Relaxed point defects in SnS (Cmcm)

Each is one defect in a periodic cell, named by the atoms that it adds and removes. Nearby atoms may have rearranged, and its site needn't be the most stable one. Unless it was free, the lattice is the bulk crystal's, which may come from another functional.

Sb in place of one S atom (S23SbSn24, charge -1), relaxed in r2SCAN+rVV10:
48
Lattice="0 -11.5654 0 -6.0932 -5.7827 8.1261 -6.0932 -5.7827 -8.1261" pbc="T T T"
Sn -6.649 -16.16 -7.116
Sb -5.9 -13.444 -7.117
S -6.112 -9.804 -5.145
Sn -5.842 -7.217 -5.083
S -8.224 -15.429 -5.041
Sn -7.789 -12.828 -4.996
S -4.055 -3.898 -5.029
S -8.007 -7.629 -3.168
Sn -6.413 -15.944 -3.088
Sn -8.441 -10.181 -3.065
S -4.057 -7.653 -3.105
S -6.052 -13.387 -3.022
Sn -4.381 -10.199 -3.048
Sn -2.341 -4.392 -3.046
S -10.148 -9.678 -1.075
S -2.128 -9.65 -1.06
Sn -1.703 -7.051 -1.105
Sn -9.769 -18.686 -0.993
S -8.132 -15.494 -1.041
Sn -3.738 -12.961 -1.022
Sn -7.843 -12.942 -1.015
S -6.138 -9.725 -1.022
Sn -5.753 -7.166 -1.017
S -4.116 -3.941 -1.025
Sn -10.422 -15.951 1.007
Sn -6.401 -15.942 1.008
S -10.108 -13.409 1.006
S -6.075 -13.39 1.008
Sn -8.492 -10.172 1.005
Sn -4.413 -10.178 1.008
S -8.005 -7.623 1.011
S -4.044 -7.627 1.007
Sn -2.37 -4.444 1.007
S -2.005 -1.907 1.011
Sn -9.771 -18.687 3.019
Sn -3.737 -12.962 3.047
Sn -7.844 -12.941 3.041
S -6.133 -9.725 3.049
Sn -5.753 -7.167 3.042
S -4.12 -3.941 3.048
S -8.134 -15.493 3.06
S -6.056 -13.387 5.041
Sn -6.415 -15.943 5.099
Sn -4.375 -10.196 5.066
S -4.056 -7.65 5.125
S -8.009 -7.624 5.181
Sn -5.84 -7.213 7.108
S -6.115 -9.8 7.168

Sb in place of one S atom (S23SbSn24, charge +1), loosely relaxed in r2SCAN+rVV10:
48
Lattice="0 -11.5654 0 -6.0932 -5.7827 8.1261 -6.0932 -5.7827 -8.1261" pbc="T T T"
Sb -5.787 -13.459 -7.249
Sn -6.805 -16.237 -7.083
S -6.186 -9.785 -5.106
Sn -5.785 -7.19 -5.064
S -8.284 -15.697 -4.957
S -4.097 -15.398 -5
Sn -7.924 -13.219 -4.955
Sn -8.199 -10.191 -3.353
S -8.046 -7.683 -3.11
S -4.043 -7.646 -3.11
Sn -2.32 -4.361 -3.085
Sn -6.3 -15.987 -2.961
S -6.122 -13.422 -3.03
Sn -4.323 -10.198 -2.988
Sn -1.672 -7.062 -1.178
Sn -9.534 -18.495 -1.069
S -2.169 -9.674 -1.095
S -8.138 -15.54 -0.971
Sn -3.784 -12.963 -1.033
Sn -7.863 -12.942 -1
S -6.164 -9.701 -1.039
Sn -5.672 -7.174 -0.987
S -4.111 -3.951 -1.043
S -10.562 -20.884 -0.604
Sn -2.271 -4.418 0.925
Sn -6.332 -15.951 1.041
Sn -10.323 -15.898 0.975
S -10.128 -13.351 1.048
S -6.068 -13.385 1.03
S -2.042 -13.39 0.971
Sn -4.544 -10.231 1
S -4.019 -7.697 1.041
S -7.976 -7.623 1.048
Sn -8.642 -10.154 1.064
Sn -9.744 -18.604 3.016
Sn -3.812 -13.006 2.996
Sn -7.826 -12.946 3.048
Sn -5.771 -7.149 3.001
S -4.042 -4.007 2.999
S -8.108 -15.52 3.086
S -6.178 -9.709 3.079
S -6.045 -13.398 5.026
Sn -4.408 -10.186 5.045
Sn -6.388 -15.95 5.144
S -3.992 -7.611 5.083
S -8.016 -19.149 5.168
Sn -5.841 -7.179 7.08
S -6.089 -9.745 7.164

Sb in place of one S atom (S23SbSn24, atomic moments summing to 0.6 μB), relaxed in r2SCAN+rVV10:
48
Lattice="0 -11.5654 0 -6.0932 -5.7827 8.1261 -6.0932 -5.7827 -8.1261" pbc="T T T"
Sn -6.652 -16.13 -7.118
Sb -5.875 -13.395 -7.116
S -6.108 -9.734 -5.161
S -8.226 -15.494 -5.064
Sn -5.801 -7.172 -5.089
Sn -7.81 -12.922 -4.98
S -4.051 -3.911 -5.034
S -8.006 -7.667 -3.183
Sn -6.392 -15.956 -3.057
Sn -8.446 -10.21 -3.068
Sn -4.398 -10.175 -3.071
S -4.05 -7.607 -3.108
S -6.07 -13.397 -3.046
Sn -2.35 -4.421 -3.039
S -10.144 -9.693 -1.071
S -6.151 -9.697 -1.052
Sn -1.719 -7.147 -1.126
Sn -9.722 -18.688 -1.025
S -8.134 -15.499 -1.041
Sn -3.746 -12.958 -1.02
Sn -7.832 -12.942 -1.007
S -2.134 -9.714 -1.038
Sn -5.759 -7.146 -1.01
S -4.135 -3.947 -1.032
Sn -6.395 -15.951 1.008
Sn -10.407 -15.925 1.007
S -2.047 -13.461 1.012
S -10.087 -13.371 1.007
S -6.071 -13.401 1.01
Sn -8.494 -10.193 1.007
Sn -4.462 -10.181 1.009
S -8 -7.647 1.01
S -4.061 -7.622 1.008
Sn -2.387 -4.442 1.009
Sn -3.746 -12.958 3.046
Sn -7.834 -12.943 3.029
Sn -5.757 -7.147 3.032
Sn -9.72 -18.687 3.051
S -8.137 -15.5 3.06
S -6.148 -9.698 3.078
S -4.138 -3.947 3.059
Sn -6.393 -15.959 5.071
S -6.073 -13.4 5.065
Sn -4.388 -10.171 5.087
S -4.05 -7.602 5.127
S -8.007 -7.664 5.2
Sn -5.801 -7.171 7.112
S -6.109 -9.733 7.181

P in place of one S atom (PS23Sn24, charge -1), loosely relaxed in r2SCAN+rVV10:
48
Lattice="0 -11.5654 0 -6.0932 -5.7827 8.1261 -6.0932 -5.7827 -8.1261" pbc="T T T"
Sn -6.417 -15.955 -7.118
P -5.941 -13.43 -7.117
Sn -7.699 -12.903 -5.166
S -8.177 -15.462 -5.069
S -6.132 -9.773 -5.108
Sn -5.828 -7.19 -5.078
S -4.084 -3.965 -5.07
S -8.069 -19.19 -3.089
Sn -6.421 -15.953 -3.081
Sn -8.434 -10.177 -3.069
Sn -4.36 -10.174 -3.054
S -4.048 -7.629 -3.075
S -6.037 -13.404 -3.049
Sn -2.337 -4.388 -3.036
S -8.156 -15.497 -1.04
Sn -3.738 -12.952 -1.046
Sn -7.827 -12.948 -1.032
S -10.181 -9.748 -1.036
S -6.126 -9.73 -1.014
S -2.085 -9.68 -1.036
Sn -5.775 -7.175 -1.03
S -4.104 -3.937 -1.016
Sn -9.939 -18.76 -0.91
Sn -1.612 -7.118 -0.933
S -8.086 -19.186 1.01
Sn -10.472 -15.966 1.01
Sn -6.405 -15.945 1.01
S -10.123 -13.43 1.007
S -6.078 -13.398 1.008
S -1.99 -13.418 1.008
Sn -8.435 -10.169 1.006
Sn -4.36 -10.158 1.01
S -4.027 -7.608 1.008
Sn -2.358 -4.394 1.007
Sn -9.939 -18.754 2.94
S -6.131 -9.731 3.036
S -4.104 -3.935 3.038
S -8.157 -15.496 3.061
Sn -7.828 -12.948 3.059
Sn -3.738 -12.949 3.068
Sn -5.774 -7.176 3.057
S -8.069 -19.184 5.101
Sn -6.418 -15.952 5.098
S -6.04 -13.402 5.066
Sn -4.359 -10.172 5.071
S -4.048 -7.627 5.093
S -6.131 -9.77 7.129
Sn -5.825 -7.187 7.104

P in place of one S atom (PS23Sn24, charge +1), loosely relaxed in r2SCAN+rVV10:
48
Lattice="0 -11.5654 0 -6.0932 -5.7827 8.1261 -6.0932 -5.7827 -8.1261" pbc="T T T"
P -5.613 -13.801 -7.459
Sn -6.671 -16.171 -7.048
S -6.199 -9.758 -5.054
S -8.219 -15.602 -5.026
Sn -5.792 -7.163 -5.024
S -4.096 -3.945 -5.016
Sn -8.059 -13.104 -4.873
Sn -8.196 -10.112 -3.295
S -8.066 -19.174 -3.074
S -4.014 -7.625 -3.082
Sn -2.307 -4.359 -3.056
Sn -6.321 -15.954 -2.962
S -6.142 -13.396 -3.008
Sn -4.313 -10.183 -3.002
Sn -3.791 -12.96 -1.063
S -2.129 -9.686 -1.057
Sn -9.594 -18.449 -1.039
S -8.161 -15.548 -0.95
Sn -7.883 -12.946 -0.966
S -6.146 -9.678 -1.04
Sn -5.653 -7.146 -1.005
Sn -1.437 -7.144 -1.005
S -4.112 -3.962 -1.031
S -10.559 -20.88 -0.628
S -1.996 -13.401 0.928
Sn -2.286 -4.43 0.942
S -8.033 -19.171 1.047
Sn -10.37 -15.889 1.002
S -6.076 -13.385 1.038
Sn -4.477 -10.2 0.976
S -4.027 -7.66 1.05
Sn -6.343 -15.947 1.056
S -10.168 -13.361 1.058
Sn -8.567 -10.159 1.072
Sn -9.977 -18.734 2.853
Sn -3.8 -12.975 2.992
Sn -5.853 -7.165 3.004
S -4.024 -3.969 2.994
S -8.148 -15.517 3.079
Sn -7.824 -12.955 3.098
S -6.173 -9.735 3.053
S -5.997 -13.434 5.016
Sn -4.383 -10.158 5.022
S -3.984 -7.587 5.025
S -8.087 -19.14 5.094
Sn -6.426 -15.991 5.131
S -6.065 -9.773 7.1
Sn -5.939 -7.201 7.14

P in place of one S atom (PS63Sn64, atomic moments summing to 0.7 μB), relaxed in r2SCAN+rVV10:
128
Lattice="16.2485 0 0 0 0 -16.2521 8.1242 11.5654 -8.1261" pbc="T T T"
Sn 8.292 10.159 -21.357
S 12.192 7.535 -21.314
S 16.25 7.535 -21.32
S 20.316 7.547 -21.327
S 8.129 7.563 -21.339
Sn 12.359 10.123 -21.308
Sn 16.412 10.125 -21.316
Sn 20.468 10.136 -21.322
Sn 5.921 7.22 -19.313
Sn 9.976 7.216 -19.327
Sn 14.026 7.186 -19.286
Sn 18.125 7.203 -19.301
S 10.151 9.799 -19.312
S 14.209 9.777 -19.294
S 18.277 9.795 -19.302
S 22.335 9.81 -19.307
S 2.07 1.747 -17.289
S 6.1 1.763 -17.278
S 10.151 1.774 -17.261
S 14.218 1.761 -17.268
Sn 6.251 4.351 -17.262
Sn 10.355 4.358 -17.263
S 12.172 7.549 -17.263
S 16.259 7.545 -17.252
S 8.121 7.551 -17.267
S 20.327 7.558 -17.273
Sn 8.286 10.138 -17.262
Sn 12.347 10.142 -17.266
Sn 20.478 10.144 -17.273
Sn 14.494 4.335 -17.196
Sn 18.382 4.345 -17.179
Sn 16.419 10.142 -17.249
Sn 5.919 7.225 -15.25
Sn 3.912 1.418 -15.24
Sn 7.978 1.445 -15.242
Sn 12.025 1.445 -15.246
Sn 16.082 1.452 -15.247
S 4.063 4.01 -15.232
S 8.095 4.031 -15.241
S 12.186 4.037 -15.244
P 16.319 4.051 -15.239
Sn 9.969 7.21 -15.247
Sn 14.019 7.217 -15.245
Sn 18.083 7.201 -15.244
S 10.14 9.798 -15.239
S 14.205 9.796 -15.242
S 18.272 9.788 -15.238
S 22.336 9.809 -15.238
Sn 14.486 4.345 -13.264
Sn 18.384 4.351 -13.266
S 2.068 1.756 -13.188
S 6.102 1.765 -13.192
S 10.154 1.773 -13.213
S 14.22 1.764 -13.213
Sn 6.253 4.352 -13.191
Sn 10.356 4.358 -13.2
S 12.176 7.548 -13.201
S 16.254 7.543 -13.212
S 8.12 7.55 -13.195
S 20.329 7.558 -13.184
Sn 8.289 10.138 -13.193
Sn 12.344 10.141 -13.181
Sn 16.42 10.139 -13.203
Sn 20.478 10.146 -13.177
Sn 3.92 1.446 -11.181
Sn 7.969 1.432 -11.179
Sn 16.095 1.433 -11.193
Sn 12.033 1.455 -11.184
S 8.121 4.02 -11.17
S 12.159 4.04 -11.165
S 16.244 4.028 -11.203
Sn 5.921 7.219 -11.182
Sn 9.976 7.215 -11.17
Sn 14.027 7.187 -11.201
Sn 18.126 7.207 -11.194
S 10.152 9.801 -11.172
S 14.208 9.781 -11.182
S 18.275 9.798 -11.179
S 22.334 9.808 -11.166
S 4.084 4.021 -11.129
S 14.229 1.763 -9.162
Sn 6.256 4.343 -9.152
S 2.027 1.765 -9.137
S 6.109 1.754 -9.123
S 10.174 1.754 -9.147
Sn 10.312 4.342 -9.132
Sn 14.37 4.348 -9.139
Sn 18.465 4.351 -9.146
S 12.188 7.536 -9.141
S 16.254 7.537 -9.136
S 20.309 7.545 -9.142
S 8.134 7.564 -9.118
Sn 12.362 10.124 -9.143
Sn 16.409 10.127 -9.128
Sn 20.47 10.134 -9.132
Sn 8.289 10.164 -9.089
Sn 3.912 1.427 -7.116
Sn 7.977 1.447 -7.117
Sn 12.021 1.437 -7.12
Sn 16.106 1.442 -7.121
S 4.041 4.023 -7.113
S 8.14 4.021 -7.117
S 12.193 4.022 -7.116
S 16.219 4.027 -7.114
Sn 5.932 7.204 -7.124
Sn 9.981 7.202 -7.122
Sn 14.053 7.214 -7.121
Sn 18.096 7.209 -7.119
S 10.16 9.794 -7.109
S 14.219 9.79 -7.113
S 18.265 9.797 -7.11
S 22.336 9.798 -7.116
S 2.025 1.76 -5.081
S 6.117 1.753 -5.105
S 10.169 1.753 -5.079
S 14.227 1.766 -5.06
Sn 10.313 4.341 -5.072
Sn 14.368 4.35 -5.066
Sn 18.467 4.346 -5.06
Sn 6.247 4.341 -5.05
Sn 3.919 1.439 -3.05
Sn 7.965 1.431 -3.056
Sn 12.031 1.446 -3.054
Sn 16.095 1.428 -3.052
S 4.095 4.018 -3.109
S 8.115 4.018 -3.056
S 12.162 4.031 -3.065
S 16.237 4.028 -3.023

In in place of one Sn atom (InS24Sn23, atomic moments summing to 0.7 μB), loosely relaxed in r2SCAN+rVV10:
48
Lattice="0 -11.5654 0 -6.0932 -5.7827 8.1261 -6.0932 -5.7827 -8.1261" pbc="T T T"
In -6.419 -16.012 -7.118
S -6.073 -13.403 -7.115
Sn -5.785 -7.146 -5.151
S -8.193 -15.515 -5.072
Sn -7.805 -12.971 -5.11
S -6.137 -9.709 -5.114
S -4.086 -3.976 -5.095
S -8.089 -19.179 -3.062
Sn -6.418 -15.959 -3.072
S -6.05 -13.415 -3.083
Sn -8.434 -10.175 -3.06
S -4.053 -7.568 -3.103
Sn -4.338 -10.132 -3.049
Sn -2.346 -4.389 -3.041
Sn -9.852 -18.763 -1.011
S -8.158 -15.517 -1.04
Sn -7.804 -12.965 -1.038
Sn -3.762 -12.951 -1.03
S -10.18 -9.76 -1.015
S -6.121 -9.71 -1.033
S -2.105 -9.733 -1.037
Sn -5.793 -7.166 -1.028
Sn -1.714 -7.187 -0.987
S -4.112 -3.936 -1.026
S -8.083 -19.19 1.008
Sn -10.498 -15.999 1.01
Sn -6.392 -15.953 1.008
S -10.087 -13.441 1.004
S -6.06 -13.405 1.006
S -2.029 -13.4 1.008
Sn -8.419 -10.179 1.007
Sn -4.367 -10.141 1.012
S -4.024 -7.59 1.008
Sn -2.359 -4.381 1.01
Sn -9.852 -18.759 3.042
S -8.155 -15.518 3.059
Sn -7.81 -12.965 3.059
Sn -3.766 -12.948 3.05
S -6.128 -9.708 3.05
Sn -5.788 -7.163 3.055
S -4.111 -3.934 3.051
S -8.085 -19.177 5.073
Sn -6.411 -15.958 5.092
S -6.052 -13.412 5.094
Sn -4.346 -10.13 5.066
S -4.054 -7.567 5.118
S -6.137 -9.704 7.133
Sn -5.781 -7.141 7.172
